Relaxed surfaces of WIrRu2 (P4/mmm)

Miller indices refer to the conventional cell with roughly a = 3.8 Å, c = 3.8 Å. A slab's termination, or an adsorbate's site, needn't be the most stable one. Unless it was free, the lattice is the bulk crystal's, which may come from another functional.

A (111) slab (7 Ir, 14 Ru and 7 W atoms), relaxed in r2SCAN:
28
Lattice="5.4314 0 0 2.7043 4.7103 0 0 0 28.0533" pbc="T T F"
Ru 2.684 0.011 7.431
Ru 1.346 2.323 7.431
Ir 4.038 2.338 7.437
W 0.008 0.005 7.507
W 2.687 1.556 9.509
Ru 5.43 1.541 9.562
Ru 4.04 3.942 9.562
Ir 6.78 3.926 9.586
Ir 1.338 0.775 11.808
Ru 4.058 0.77 11.816
Ru 2.688 3.136 11.816
W 5.416 3.136 11.844
Ir 4.045 2.342 14.027
Ru 6.761 2.342 14.027
Ru 5.397 4.697 14.027
W 8.113 4.697 14.027
W 2.674 1.548 16.209
Ru 5.402 1.548 16.237
Ru 4.032 3.914 16.237
Ir 6.752 3.909 16.245
Ru 4.05 0.742 18.492
Ir 1.31 0.758 18.467
Ru 2.66 3.143 18.492
W 5.403 3.128 18.544
W 8.082 4.679 20.546
Ir 4.052 2.346 20.616
Ru 6.744 2.361 20.623
Ru 5.406 4.673 20.623

A (110) slab (12 Ir, 24 Ru and 12 W atoms), relaxed in r2SCAN:
48
Lattice="5.4428 0 0 0 7.665 0 0 0 31.0683" pbc="T T F"
Ru 1.308 5.749 7.533
Ru 4.135 5.749 7.533
Ir 2.721 3.843 8.832
W 0 3.947 8.813
W 0 7.55 8.813
Ir 2.721 7.654 8.832
Ru 1.355 1.916 10.027
Ru 4.088 1.916 10.027
Ru 1.33 5.749 10.069
Ru 4.112 5.749 10.069
Ir 0 0 11.456
W 2.721 0.074 11.456
Ir 0 3.833 11.456
W 2.721 3.759 11.456
Ru 1.366 1.916 12.785
Ru 4.077 1.916 12.785
Ru 1.357 5.749 12.824
Ru 4.086 5.749 12.824
Ir 2.721 0.001 14.177
Ir 2.721 3.831 14.177
W 0 3.88 14.186
W 0 7.618 14.186
Ru 1.362 1.916 15.525
Ru 4.081 1.916 15.525
Ru 1.359 5.749 15.543
Ru 4.084 5.749 15.543
W 2.721 0.047 16.882
Ir 0 3.834 16.891
W 2.721 3.785 16.882
Ir 0 7.664 16.891
Ru 1.365 1.916 18.245
Ru 4.078 1.916 18.245
Ru 1.355 5.749 18.283
Ru 4.087 5.749 18.283
Ir 2.721 0 19.612
Ir 2.721 3.832 19.612
W 0 3.906 19.612
W 0 7.591 19.612
Ru 1.391 1.916 20.999
Ru 4.052 1.916 20.999
Ru 1.366 5.749 21.041
Ru 4.077 5.749 21.041
Ir 0 0.011 22.236
Ir 0 3.822 22.236
W 2.721 0.115 22.256
W 2.721 3.718 22.256
Ru 1.414 1.916 23.536
Ru 4.029 1.916 23.536

A (221) slab (16 Ir, 32 Ru and 16 W atoms), relaxed in r2SCAN:
64
Lattice="5.4428 0 0 0 16.2676 0 0 0 24.9982" pbc="T T F"
Ru 1.405 1.296 7.528
Ru 4.037 1.296 7.528
Ir 2.721 7.148 8.075
Ir 0 15.35 8.114
W 0 7.11 8.171
W 2.721 15.451 8.158
Ru 1.379 4.968 8.701
Ru 4.064 4.968 8.701
Ru 1.337 13.11 8.729
Ru 4.106 13.11 8.729
Ir 0 2.716 9.33
W 2.721 2.67 9.259
Ir 2.721 10.844 9.383
W 0 10.932 9.398
Ru 1.354 8.591 9.823
Ru 4.089 8.591 9.823
Ru 1.385 0.43 9.95
Ru 4.058 0.43 9.95
Ir 0 6.318 10.523
W 2.721 6.316 10.504
W 0 14.41 10.536
Ir 2.721 14.463 10.586
Ru 1.357 4.063 11.239
Ru 4.086 4.063 11.239
Ru 1.336 12.18 11.206
Ru 4.107 12.18 11.206
Ir 2.721 1.788 11.848
Ir 0 9.915 11.821
W 2.721 9.858 11.789
W 0 1.865 11.85
Ru 1.361 7.664 12.451
Ru 4.082 7.664 12.451
Ru 1.361 15.796 12.547
Ru 4.082 15.796 12.547
W 0 5.328 13.148
Ir 2.721 5.405 13.15
Ir 0 13.546 13.177
W 2.721 13.602 13.209
Ru 1.357 3.13 13.759
Ru 4.086 3.13 13.759
Ru 1.336 11.281 13.793
Ru 4.107 11.281 13.793
Ir 2.721 8.998 14.412
Ir 0 0.875 14.475
W 2.721 0.877 14.494
W 0 9.051 14.462
Ru 1.385 6.763 15.049
Ru 4.058 6.763 15.049
Ru 1.354 14.87 15.176
Ru 4.089 14.87 15.176
W 0 12.529 15.6
Ir 2.721 12.616 15.615
Ir 0 4.477 15.669
W 2.721 4.523 15.739
Ru 1.379 2.224 16.297
Ru 4.064 2.224 16.297
Ru 1.337 10.351 16.27
Ru 4.106 10.351 16.27
W 0 0.083 16.827
W 2.721 8.01 16.841
Ir 2.721 0.045 16.924
Ir 0 8.11 16.884
Ru 1.405 5.897 17.47
Ru 4.037 5.897 17.47

A (212) slab (16 Ir, 32 Ru and 16 W atoms), relaxed in r2SCAN:
64
Lattice="5.4314 0 0 -0.0228 16.3245 0 0 0 24.9838" pbc="T T F"
Ir 1.41 1.308 7.521
Ru 4.083 1.313 7.525
Ru 2.746 7.179 8.074
Ru 0.011 15.426 8.11
W 5.418 7.136 8.17
W 2.696 15.47 8.179
Ir 1.391 4.991 8.706
Ru 4.08 5.023 8.695
Ru 1.354 13.2 8.717
Ir 4.09 13.204 8.717
Ru 0.012 2.723 9.318
W 2.724 2.706 9.27
Ru 2.74 10.911 9.373
W 5.415 10.961 9.424
Ru 4.08 8.65 9.802
Ir 1.353 8.663 9.793
Ru 1.385 0.437 9.961
Ir 4.088 0.438 9.974
Ru 0.009 6.375 10.494
W 2.732 6.372 10.485
W 0.011 14.492 10.521
Ru 2.698 14.529 10.561
Ru 1.371 4.094 11.239
Ir 4.09 4.096 11.222
Ru 4.089 12.237 11.214
Ir 1.352 12.252 11.236
Ru 2.735 1.829 11.831
W 0.02 1.882 11.828
W 2.734 9.936 11.754
Ru 0.015 9.975 11.793
Ru 1.375 7.722 12.443
Ir 4.096 7.711 12.457
Ir 1.358 15.888 12.527
Ru 4.079 15.877 12.541
W 0.025 5.392 13.156
Ru 2.742 5.445 13.153
Ru 0.008 13.623 13.191
W 2.72 13.663 13.23
Ru 4.106 3.18 13.745
Ir 4.102 11.346 13.748
Ir 1.387 3.178 13.762
Ru 1.366 11.362 13.77
Ru 2.756 9.07 14.423
Ru 0.036 0.899 14.49
W 2.745 0.902 14.499
W 0.012 9.107 14.462
Ir 1.389 6.836 15.01
Ru 4.092 6.837 15.023
Ru 1.374 14.949 15.181
Ir 4.101 14.936 15.19
W 0.04 12.637 15.56
Ru 2.714 12.688 15.611
Ru 0.033 4.551 15.666
W 2.753 4.568 15.713
Ru 1.397 2.251 16.288
Ir 4.086 2.283 16.278
Ir 1.364 10.395 16.267
Ru 4.1 10.398 16.267
W 0.059 0.138 16.814
W 2.758 8.128 16.805
Ru 2.731 0.095 16.91
Ru 0.012 8.172 16.874
Ru 1.394 5.961 17.458
Ir 4.067 5.966 17.463
